Computed properties of Li8Po3Te (Pm-3m)

Li8Po3Te was derived from Li2Po (Fm-3m; itself a constructed crystal) by replacing 25% of the Po by Te in an ordered pattern.

How was it computed?
We optimised the atoms and lattice with plane-wave r2SCAN in our DFT code, keeping the symmetry. For comparison we relaxed it with PBEsol (our DFT code), the machine-learned potential PET-MAD-S 1.6 and r2SCAN+rVV10 (VASP).

Computing times, on virtual CPUs of a shared AMD EPYC server
Method | k-points | One run
r2SCAN (our DFT code) | 4×4×4 | 30 s on 1 CPU
PBEsol (our DFT code) | 4×4×4 | 21 s on 1 CPU
r2SCAN+rVV10 (VASP) | 4×4×4 | not given
DSH (our DFT code) | 2×2×2 | 72 s on 1 CPU
HSE06 (VASP) | 3×3×3 | not given
PET-MAD-S 1.6 | n/a | under 1 s on 1 CPU
One run is the wall time to compute the 12-atom cell from scratch, at fixed geometry with those k-points, plus any analysis of its bands, orbitals and charges, which differs between methods. One run of DSH (our DFT code) leaves out the run for its permittivity. Semilocal runs correct the energies, forces and stresses of HSE06 (VASP) for a coarse k-mesh, and a single run's time leaves them out.

Spin-orbit coupling is left out of the properties listed below, though the crystal holds Te. Spin-orbit coupling splits the 6p bands of Po by 2 eV or more, so the gaps, masses and densities of states of a method without it are rough.

Where are the atoms?
Cubic, Pm-3m (No. 221), with a = 6.659 Å
Li 8g (0.247, 0.247, 0.247)
Te 1a (0, 0, 0)
Po 3c (0, 1/2, 1/2)

Li has 3 Po at 2.89 and 1 Te at 2.85 Å.

What does the calculation predict?
Property | r2SCAN | PBEsol | PET-MAD-S 1.6 | r2SCAN+rVV10
Band gap (eV) | 2.57 | 1.98 | n/a | 2.43
Formation energy (eV/atom) | −1.054 | −0.888 | −1.055 | −1.056
Volume per atom (Å³) | 24.60 | 23.87 | 24.59 | 24.07
Mean static permittivity | 8.7 | 9.1 | n/a | n/a
Bulk modulus (GPa) | n/a | 25 | 25 | n/a
Harmonic-mean electron mass (m_e) | 0.340 | 0.336 | n/a | 0.332
Harmonic-mean hole mass (m_e) | 0.41 | 0.36 | n/a | 0.41
Mean electronic permittivity | 5.09 | 5.71 | n/a | n/a
Shear modulus (GPa) | n/a | 16 | 17 | n/a

In r2SCAN the gap is direct in this ordered cell; the valence edge is mainly Po p. The hybrid DSH in our DFT code disagrees on the band gap, giving 3.32 eV.

What is known of its stability?
At 0 K, r2SCAN finds no imaginary vibration at the zone centre.